Relaxed surfaces of Ti3GeC2 (P63/mmc)

Miller indices refer to the conventional cell with roughly a = 3.1 Å, c = 17.8 Å. A slab's termination, or an adsorbate's site, needn't be the most stable one. Unless it was free, the lattice is the bulk crystal's, which may come from another functional.

A (0001) slab with Ge beyond the crystal's formula (C4Ge3Ti6), relaxed in r2SCAN:
13
Lattice="3.0901 0 0 -1.5451 2.6761 0 0 0 32.5028" pbc="T T F"
Ge 0 0 7.175
Ti 1.545 0.892 9.433
C 0 1.784 10.514
Ti 0 0 11.8
C 1.545 0.892 13.085
Ti 0 1.784 14.165
Ge 0 0 16.251
Ti 0 1.784 18.337
C 1.545 0.892 19.418
Ti 0 0 20.703
C 0 1.784 21.989
Ti 1.545 0.892 23.07
Ge 0 0 25.328

A (0001) slab with Ge2Ti beyond the crystal's formula (C4Ge4Ti7), relaxed in r2SCAN:
15
Lattice="3.0901 0 0 -1.5451 2.6761 0 0 0 41.4042" pbc="T T F"
Ge 0 1.784 9.643
Ti 0 0 11.891
C 1.545 0.892 13.038
Ti 0 1.784 14.185
Ge 0 0 16.257
Ti 0 1.784 18.337
C 1.545 0.892 19.42
Ti 0 0 20.702
C 0 1.784 21.985
Ti 1.545 0.892 23.067
Ge 0 0 25.147
Ti 1.545 0.892 27.22
C 0 1.784 28.367
Ti 0 0 29.513
Ge 1.545 0.892 31.761

A (0001) slab with C2Ti3 beyond the crystal's formula (C6Ge2Ti9), relaxed in r2SCAN:
17
Lattice="3.0901 0 0 -1.5451 2.6761 0 0 0 37.2298" pbc="T T F"
Ti 1.545 0.892 7.381
C 0 1.784 8.393
Ti 0 0 9.725
C 1.545 0.892 10.993
Ti 0 1.784 12.071
Ge 0 0 14.167
Ti 0 1.784 16.248
C 1.545 0.892 17.333
Ti 0 0 18.615
C 0 1.784 19.897
Ti 1.545 0.892 20.982
Ge 0 0 23.062
Ti 1.545 0.892 25.159
C 0 1.784 26.237
Ti 0 0 27.505
C 1.545 0.892 28.837
Ti 0 1.784 29.849
